Relaxed structures: Si2CO2

Sheets with different numbers of (001) layers were taken from layered Si2CO2, stacked as in the bulk. Indices refer to the conventional cell of the ordered crystal (I-4m2). Each sheet stands free in vacuum, and its atoms and in-plane lattice relaxed.

A sheet of Si2CO2 (I-4m2), 1 layer, relaxed in PBE+D3(BJ) (Quantum ESPRESSO):
5
Lattice="2.9363 0 0 0 2.9363 0 0 0 16.8464" pbc="T T F"
O 0 0 6.49
Si 1.468 0 7.321
C 1.468 1.468 8.423
Si 0 1.468 9.525
O 0 0 10.356

A sheet of Si2CO2 (I-4m2), 2 layers, relaxed in PBE+D3(BJ) (Quantum ESPRESSO):
10
Lattice="2.9379 0 0 0 2.9379 0 0 0 23.0428" pbc="T T F"
O 0 0 6.471
Si 1.469 0 7.301
C 1.469 1.469 8.402
Si 0 1.469 9.503
O 0 0 10.329
O 1.469 1.469 12.714
Si 0 1.469 13.54
C 0 0 14.64
Si 1.469 0 15.741
O 1.469 1.469 16.572

A sheet of Si2CO2 (I-4m2), 3 layers, relaxed in PBE+D3(BJ) (Quantum ESPRESSO):
15
Lattice="2.9386 0 0 0 2.9386 0 0 0 29.2392" pbc="T T F"
O 0 0 6.456
Si 1.469 0 7.287
C 1.469 1.469 8.387
Si 0 1.469 9.487
O 0 0 10.314
O 1.469 1.469 12.694
Si 0 1.469 13.52
C 0 0 14.62
Si 1.469 0 15.719
O 1.469 1.469 16.545
O 0 0 18.926
Si 1.469 0 19.752
C 1.469 1.469 20.852
Si 0 1.469 21.952
O 0 0 22.783
